Relaxed crystal structures

MgZn2BeO4 (I-42m), relaxed in HSE06:
{"group": "I-42m", "cell": {"a": 4.393, "c": 8.605}, "sites": [["Mg", "2a", 0, 0, 0], ["Zn", "4d", 0, 0.5, 0.25], ["Be", "2b", 0, 0, 0.5], ["O", "8i", 0.2212, 0.2212, 0.3889]]}

Zn2BeO3 (Cmc21), relaxed in HSE06:
{"group": "Cmc2_1", "cell": {"a": 9.209, "b": 5.301, "c": 4.861}, "sites": [["Zn", "8b", 0.1598, 0.3236, 0], ["Be", "4a", 0, 0.1561, 0.5021], ["O", "8b", 0.1467, 0.3136, 0.4085], ["O", "4a", 0, 0.1213, 0.8446]]}
